Relaxed structures from a DFT study of these cases:
- Ti in place of one Si atom in the top plane of the Si-terminated hexagonal MoSi2(10-11) surface
- Ti in place of one Si atom 0.6 Å below the Si-terminated hexagonal MoSi2(10-11) surface
- Ti in place of one Si atom 2.7 Å below the Si-terminated hexagonal MoSi2(10-11) surface
- Ti in place of one Si atom 4.5 Å below the Si-terminated hexagonal MoSi2(10-11) surface

They can include metastable forms, forms that only their symmetry keeps from distorting, and reference structures, such as a clean host or a free molecule. Many lattices were held, and may come from another functional. Learned potentials proposed many of the starting structures, and made any amorphous part.

A slab (18 Mo, 39 Si and 1 Ti atoms), relaxed in rev-vdW-DF2 with the first 18 atoms held:
58
Lattice="8.0505 0 0 -2.6412 8.8361 0 0 0 23.8" pbc="T T F"
Si 4.406 2.539 5.5
Si 6.859 3.272 5.518
Si 3.085 6.957 5.5
Si 5.538 7.69 5.518
Si 1.932 0.578 6.096
Si 0.611 4.996 6.096
Mo 4.406 0.114 6.648
Si 6.879 0.835 6.639
Mo 3.085 4.532 6.648
Si 5.559 5.253 6.639
Mo 0.622 2.592 7.217
Mo -0.699 7.01 7.217
Si 3.085 2.107 7.795
Mo 5.548 2.862 7.786
Si 1.764 6.525 7.795
Mo 4.228 7.28 7.786
Si 0.632 0.189 8.338
Si -0.689 4.607 8.338
Si 5.498 0.478 8.891
Si 1.747 4.175 8.877
Si 4.177 4.897 8.896
Si 0.428 8.592 8.871
Si 7.309 2.182 9.501
Si 5.988 6.6 9.502
Si 4.208 2.442 10.047
Si 2.886 6.862 10.049
Mo 1.733 1.724 10.07
Mo 0.408 6.136 10.069
Mo 5.979 4.206 10.611
Mo 4.659 8.626 10.608
Mo 4.185 0.034 11.173
Si 0.394 3.704 11.22
Mo 2.857 4.474 11.205
Si -0.919 8.124 11.211
Si 5.955 1.778 11.741
Si 4.65 6.193 11.75
Si 0.33 1.339 12.33
Si -0.974 5.767 12.316
Si 2.803 2.11 12.369
Si 1.525 6.503 12.387
Si 3.285 8.252 13.035
Si 4.594 3.818 13.057
Mo 7.055 3.31 13.404
Mo 5.734 7.739 13.371
Si 1.508 4.071 13.534
Si 0.154 8.47 13.507
Mo 4.58 1.363 14.02
Mo 3.364 5.803 14.134
Mo 1.456 1.642 14.519
Mo 0.132 6.085 14.516
Si 5.831 5.324 14.778
Si 7.073 0.996 14.924
Si 1.899 7.805 15.168
Si 3.22 3.335 15.268
Si 4.545 7.537 15.739
Si -1.14 8.043 15.718
Si 5.738 2.875 15.786
Ti 0.212 3.597 15.774

A slab (18 Mo, 39 Si and 1 Ti atoms), relaxed in rev-vdW-DF2 with the first 18 atoms held:
58
Lattice="8.0505 0 0 -2.6412 8.8361 0 0 0 23.8" pbc="T T F"
Si 4.406 2.539 5.5
Si 6.859 3.272 5.518
Si 3.085 6.957 5.5
Si 5.538 7.69 5.518
Si 1.932 0.578 6.096
Si 0.611 4.996 6.096
Mo 4.406 0.114 6.648
Si 6.879 0.835 6.639
Mo 3.085 4.532 6.648
Si 5.559 5.253 6.639
Mo 0.622 2.592 7.217
Mo -0.699 7.01 7.217
Si 3.085 2.107 7.795
Mo 5.548 2.862 7.786
Si 1.764 6.525 7.795
Mo 4.228 7.28 7.786
Si 0.632 0.189 8.338
Si -0.689 4.607 8.338
Si 5.498 0.48 8.896
Si 1.748 4.171 8.872
Si 4.179 4.898 8.894
Si 0.426 8.594 8.874
Si 7.31 2.184 9.505
Si 5.988 6.601 9.501
Si 2.881 6.859 10.049
Mo 1.728 1.718 10.071
Si 4.205 2.441 10.051
Mo 0.408 6.132 10.072
Mo 5.982 4.208 10.603
Mo 4.657 8.626 10.61
Mo 4.18 0.049 11.185
Si 0.402 3.711 11.226
Mo 2.863 4.457 11.187
Si -0.922 8.121 11.216
Si 5.958 1.786 11.749
Si 4.638 6.187 11.738
Si 0.345 1.344 12.324
Si -0.988 5.757 12.338
Si 2.813 2.099 12.406
Si 1.45 6.517 12.383
Si 3.269 8.253 13.019
Si 4.564 3.796 13.082
Mo -0.99 3.322 13.386
Mo 5.729 7.727 13.368
Si 0.151 8.483 13.539
Si 1.517 4.036 13.562
Mo 3.28 5.829 13.996
Mo 4.623 1.383 14.094
Mo 1.437 1.641 14.526
Mo 0.087 6.05 14.557
Si 7.107 0.93 14.766
Si 5.711 5.299 14.819
Si 1.91 7.784 15.168
Ti 3.245 3.531 15.503
Si 0.184 3.583 15.749
Si 4.476 7.433 15.718
Si -1.202 8.042 15.74
Si 5.849 3.004 15.78

A slab (18 Mo, 39 Si and 1 Ti atoms), relaxed in rev-vdW-DF2 with the first 18 atoms held:
58
Lattice="8.0505 0 0 -2.6412 8.8361 0 0 0 23.8" pbc="T T F"
Si 4.406 2.539 5.5
Si 6.859 3.272 5.518
Si 3.085 6.957 5.5
Si 5.538 7.69 5.518
Si 1.932 0.578 6.096
Si 0.611 4.996 6.096
Mo 4.406 0.114 6.648
Si 6.879 0.835 6.639
Mo 3.085 4.532 6.648
Si 5.559 5.253 6.639
Mo 0.622 2.592 7.217
Mo -0.699 7.01 7.217
Si 3.085 2.107 7.795
Mo 5.548 2.862 7.786
Si 1.764 6.525 7.795
Mo 4.228 7.28 7.786
Si 0.632 0.189 8.338
Si -0.689 4.607 8.338
Si 5.492 0.474 8.889
Si 1.749 4.174 8.873
Si 4.178 4.899 8.898
Si 0.419 8.6 8.856
Si 7.306 2.182 9.508
Si 5.986 6.599 9.511
Si 4.205 2.44 10.044
Mo 1.724 1.723 10.066
Mo 0.411 6.131 10.07
Si 2.88 6.867 10.08
Mo 5.978 4.206 10.627
Mo 4.665 8.625 10.611
Mo 4.135 0.053 11.142
Si 0.404 3.69 11.223
Mo 2.867 4.446 11.184
Si -0.91 8.12 11.224
Si 5.962 1.769 11.742
Si 4.641 6.226 11.78
Si -0.945 5.767 12.334
Si 0.349 1.312 12.36
Si 2.825 2.089 12.383
Si 1.499 6.497 12.39
Si 4.627 3.826 13.005
Ti 3.337 8.277 13.021
Mo -0.965 3.308 13.4
Mo -2.188 7.744 13.417
Si 1.497 4.051 13.53
Si 0.268 8.479 13.529
Mo 4.667 1.414 14.144
Mo 3.31 5.764 14.071
Mo 1.497 1.65 14.557
Mo 0.129 6.058 14.572
Si 7.171 1.013 14.845
Si 5.8 5.316 14.797
Si 3.268 3.367 15.171
Si 1.912 7.753 15.249
Si 4.466 7.462 15.64
Si 5.903 3.086 15.799
Si 0.201 3.627 15.771
Si -1.154 8.087 15.774

A slab (18 Mo, 39 Si and 1 Ti atoms), relaxed in rev-vdW-DF2 with the first 18 atoms held:
58
Lattice="8.0505 0 0 -2.6412 8.8361 0 0 0 23.8" pbc="T T F"
Si 4.406 2.539 5.5
Si 6.859 3.272 5.518
Si 3.085 6.957 5.5
Si 5.538 7.69 5.518
Si 1.932 0.578 6.096
Si 0.611 4.996 6.096
Mo 4.406 0.114 6.648
Si 6.879 0.835 6.639
Mo 3.085 4.532 6.648
Si 5.559 5.253 6.639
Mo 0.622 2.592 7.217
Mo -0.699 7.01 7.217
Si 3.085 2.107 7.795
Mo 5.548 2.862 7.786
Si 1.764 6.525 7.795
Mo 4.228 7.28 7.786
Si 0.632 0.189 8.338
Si -0.689 4.607 8.338
Si 5.505 0.483 8.902
Si 1.755 4.165 8.904
Si 4.167 4.911 8.891
Si 0.434 8.588 8.881
Si 7.31 2.178 9.492
Si 5.986 6.609 9.496
Mo 1.738 1.705 10.059
Si 4.216 2.429 10.059
Mo 0.42 6.167 10.066
Si 2.905 6.873 10.055
Mo 5.932 4.217 10.575
Mo 4.664 8.626 10.624
Mo 4.198 0.053 11.207
Ti 0.418 3.785 11.21
Mo 2.94 4.497 11.224
Si -0.903 8.125 11.224
Si 6.003 1.799 11.744
Si 4.679 6.214 11.742
Si 0.364 1.345 12.349
Si -0.961 5.754 12.339
Si 2.797 2.118 12.4
Si 1.514 6.473 12.4
Si 4.62 3.823 13.043
Si 3.296 8.243 13.029
Mo -0.974 3.325 13.432
Mo -2.291 7.738 13.387
Si 0.184 8.476 13.537
Si 1.507 4.07 13.591
Mo 4.642 1.375 14.086
Mo 3.336 5.8 14.103
Mo 1.462 1.625 14.572
Mo 0.132 6.078 14.574
Si 7.107 0.923 14.792
Si 5.794 5.349 14.795
Si 3.266 3.354 15.189
Si 1.937 7.782 15.18
Si 5.868 3.06 15.757
Si 0.192 3.614 15.8
Si 4.546 7.491 15.761
Si -1.147 8.033 15.765
